Relaxed point defects in GaRbO2 (I-42d)

Each is one defect in a periodic cell, named by the atoms that it adds and removes. Nearby atoms may have rearranged, and its site needn't be the most stable one. Unless it was free, the lattice is the bulk crystal's, which may come from another functional.

Zn in place of one Ga atom (Ga11O24Rb12Zn, charge -1), relaxed in r2SCAN:
48
Lattice="-5.778 0 -7.7773 -2.889 8.667 -3.8886 8.667 2.889 -3.8886" pbc="T T T"
Ga -0.016 8.606 -13.592
O 1.454 9.247 -12.653
O -4.243 9.294 -12.728
O -1.397 7.987 -12.514
Ga -2.881 8.665 -11.663
Rb 0.054 5.778 -11.611
O -2.28 4.352 -10.714
O 3.561 4.446 -10.71
O -3.535 7.244 -10.665
O 3.499 10.129 -10.723
O 2.274 7.288 -10.62
Rb 0.062 2.894 -9.85
Rb -5.855 8.669 -9.783
Ga -2.897 5.787 -9.719
Ga 2.927 5.812 -9.704
Rb -0.032 8.671 -9.726
O 1.446 5.157 -8.773
O -4.329 5.144 -8.746
O -1.454 6.394 -8.742
O 4.318 6.487 -8.673
Rb 2.861 2.85 -7.868
Rb -2.817 2.89 -7.801
Ga -5.773 5.782 -7.776
Ga 0.017 5.786 -7.79
Ga 5.761 5.768 -7.776
Rb 2.863 8.732 -7.841
Rb -2.91 8.689 -7.749
O 5.084 4.277 -6.936
O 0.677 7.253 -6.898
O 0.598 1.464 -6.808
O -0.611 4.378 -6.772
O 5.127 9.987 -6.799
O 6.415 7.1 -6.684
Ga 5.739 2.912 -5.873
Ga 0.042 8.645 -5.851
Ga -0.016 2.905 -5.829
Rb 2.894 5.782 -5.848
Rb -2.894 5.851 -5.772
O -1.482 2.277 -4.905
O 4.255 2.293 -4.945
O 7.115 3.531 -4.868
O -1.32 7.996 -4.854
O 1.405 3.52 -4.832
Ga 2.869 2.899 -3.898
Zn -2.88 8.654 -3.891
Rb -0.031 5.735 -3.807
O 2.298 1.446 -2.921
Rb 0.029 2.801 -1.819

Zn in place of one Ga atom (Ga11O24Rb12Zn, charge +1), loosely relaxed in r2SCAN:
48
Lattice="-5.778 0 -7.7773 -2.889 8.667 -3.8886 8.667 2.889 -3.8886" pbc="T T T"
O -0.779 10.093 -14.365
Ga -0.05 8.63 -13.54
O -4.184 9.311 -12.713
O 1.468 9.253 -12.695
O -1.389 7.972 -12.469
Rb -0.049 5.758 -11.62
Ga -2.862 8.656 -11.605
O 2.202 7.223 -10.755
O -2.314 4.325 -10.665
O -3.534 7.234 -10.634
O 3.463 10.088 -10.629
Ga -2.897 5.78 -9.693
Rb -5.794 8.683 -9.689
Rb -0.049 8.675 -9.691
Rb -0.097 2.962 -9.61
Ga 2.776 6.105 -9.507
O 4.469 6.281 -9.053
O -4.317 5.161 -8.692
O 1.495 5.152 -8.722
O -1.418 6.366 -8.739
O -4.516 0.785 -7.872
Rb 2.816 2.793 -7.768
Rb -2.844 2.947 -7.752
Ga -5.775 5.813 -7.798
Rb -2.92 8.657 -7.767
Ga -0.011 5.771 -7.732
Rb 2.893 8.817 -7.721
O 4.993 4.318 -6.954
O 6.248 7.261 -6.89
O -0.587 4.318 -6.793
O 0.641 7.197 -6.779
O 0.6 1.435 -6.735
Ga 5.656 2.934 -5.916
Ga 0.15 8.723 -5.871
Ga -0.001 2.884 -5.78
Rb -2.836 5.829 -5.787
Rb 2.863 5.766 -5.713
O 7.058 3.661 -5.003
O 4.255 2.298 -4.914
O -1.423 2.259 -4.8
O 1.395 3.537 -4.788
O -1.215 8.186 -4.671
Zn 8.223 2.787 -3.879
Ga -2.896 2.858 -3.904
Ga 2.858 2.896 -3.883
Rb -0.02 5.762 -3.764
O 2.297 1.382 -2.984
Rb 0.016 2.872 -1.971

Zn in place of one Ga atom (Ga11O24Rb12Zn, charge +3), loosely relaxed in r2SCAN:
48
Lattice="-5.778 0 -7.7773 -2.889 8.667 -3.8886 8.667 2.889 -3.8886" pbc="T T T"
O -0.717 10.194 -14.192
Ga -0.022 8.624 -13.479
O -4.206 9.225 -12.706
O 1.511 9.271 -12.715
O -1.37 7.985 -12.427
Ga -2.869 8.628 -11.583
Ga 2.894 8.727 -11.636
Rb -0.078 5.759 -11.544
O 2.174 7.291 -10.692
O -2.37 4.339 -10.642
O -3.563 7.242 -10.588
O 3.484 10.139 -10.617
Ga -2.924 5.788 -9.65
Rb -5.826 8.74 -9.669
Rb -0.052 8.707 -9.658
Rb -0.176 2.923 -9.573
Ga 2.74 6.102 -9.508
O 4.465 6.12 -9.136
O 1.46 5.079 -8.822
O -1.438 6.367 -8.721
O -4.316 5.159 -8.624
O -4.618 0.582 -8.121
Rb -2.907 2.866 -7.802
Ga 0.017 5.748 -7.795
Ga 5.737 5.784 -7.799
Rb -2.909 8.675 -7.774
Rb 3.051 8.772 -7.758
Rb 2.808 2.841 -7.678
O 0.746 7.222 -6.962
O 6.127 7.384 -7.004
O -0.581 4.31 -6.838
O 5.04 4.386 -6.834
O 0.532 1.427 -6.719
Ga 0.243 8.713 -6.046
Ga 5.667 2.944 -5.88
Rb -2.816 5.753 -5.909
Ga -0.016 2.909 -5.78
Rb 2.863 5.808 -5.684
O 7.094 3.676 -4.939
O 4.342 2.307 -4.792
O 1.436 3.542 -4.85
O -1.103 8.117 -4.768
O -1.396 2.319 -4.724
Ga 2.86 2.908 -3.882
Zn 8.133 2.741 -3.808
Rb -0.009 5.742 -3.758
O 2.28 1.417 -2.964
Rb -0.029 2.928 -2.004

Zn in place of one Ga atom (Ga11O24Rb12Zn, atomic moments summing to 0.9 μB), relaxed in r2SCAN:
48
Lattice="-5.778 0 -7.7773 -2.889 8.667 -3.8886 8.667 2.889 -3.8886" pbc="T T T"
Ga 0.022 8.635 -13.636
O -4.283 9.312 -12.687
O 1.449 9.301 -12.669
O -1.426 8.063 -12.643
Ga -2.876 8.683 -11.683
Rb -0.02 5.817 -11.643
O 3.546 4.436 -10.776
O -2.286 4.331 -10.692
O -3.483 7.234 -10.709
O 2.258 7.28 -10.669
O 3.501 10.122 -10.676
Rb 0.049 2.89 -9.811
Rb -5.812 8.68 -9.807
Ga -2.889 5.784 -9.723
Ga 2.888 5.813 -9.748
Rb -0.037 8.672 -9.719
O -4.346 5.183 -8.764
O 1.452 5.179 -8.765
O -1.447 6.388 -8.744
O 4.34 6.374 -8.745
Rb -2.826 2.935 -7.809
Rb 2.89 2.895 -7.786
Ga -5.781 5.807 -7.784
Ga 0.004 5.775 -7.779
Rb 2.852 8.641 -7.81
Rb -2.913 8.662 -7.782
O 5.127 9.997 -6.898
O 0.623 1.456 -6.82
O 5.157 4.321 -6.803
O -0.603 4.353 -6.779
O 0.608 7.226 -6.808
O 6.418 7.156 -6.77
Ga -0.001 2.887 -5.835
Ga 5.74 2.878 -5.807
Rb -2.883 5.806 -5.779
Rb 2.881 5.778 -5.826
Ga 0.023 8.674 -5.817
O -1.453 2.247 -4.893
O 4.282 2.249 -4.871
O 1.435 3.496 -4.855
O 7.114 3.545 -4.777
O -1.342 7.997 -4.786
Ga -2.874 2.862 -3.895
Ga 2.865 2.879 -3.873
Zn -2.887 8.663 -3.896
Rb 0.024 5.723 -3.84
O 2.249 1.437 -2.894
Rb -0.002 2.843 -1.856

Zn in place of one Ga atom (Ga11O24Rb12Zn, charge +2, atomic moments summing to 0.9 μB), loosely relaxed in r2SCAN:
48
Lattice="-5.778 0 -7.7773 -2.889 8.667 -3.8886 8.667 2.889 -3.8886" pbc="T T T"
O -0.74 10.159 -14.25
Ga -0.029 8.627 -13.493
O -4.227 9.252 -12.658
O 1.494 9.268 -12.687
O -1.394 7.967 -12.469
Rb -0.074 5.757 -11.554
Ga -2.858 8.629 -11.575
Ga 2.9 8.725 -11.645
O 2.181 7.275 -10.703
O -2.343 4.333 -10.623
O -3.566 7.238 -10.594
O 3.482 10.129 -10.606
Ga -2.912 5.791 -9.656
Rb -0.041 8.718 -9.672
Rb -5.808 8.71 -9.645
Rb -0.164 2.918 -9.542
Ga 2.741 6.113 -9.492
O 4.453 6.198 -9.083
O 1.464 5.096 -8.793
O -1.424 6.394 -8.728
O -4.299 5.163 -8.615
O -4.603 0.562 -8.07
Rb -2.902 2.892 -7.764
Ga -0.004 5.753 -7.778
Ga 5.762 5.773 -7.789
Rb -2.919 8.684 -7.793
Rb 2.808 2.819 -7.718
Rb 3.02 8.777 -7.738
O 6.205 7.338 -6.95
O 5.017 4.357 -6.894
O 0.725 7.204 -6.895
O -0.587 4.311 -6.824
O 0.581 1.43 -6.738
Ga 0.26 8.732 -6.021
Ga 5.667 2.957 -5.891
Rb -2.834 5.756 -5.89
Ga -0.004 2.888 -5.789
Rb 2.873 5.774 -5.693
O 7.123 3.722 -5.021
O -1.427 2.289 -4.79
O 4.344 2.315 -4.799
O 1.418 3.527 -4.816
O -1.167 8.124 -4.807
Ga 2.872 2.922 -3.875
Zn 8.055 2.731 -3.849
Rb 0.002 5.751 -3.784
O 2.288 1.414 -2.963
Rb -0.013 2.967 -2.026
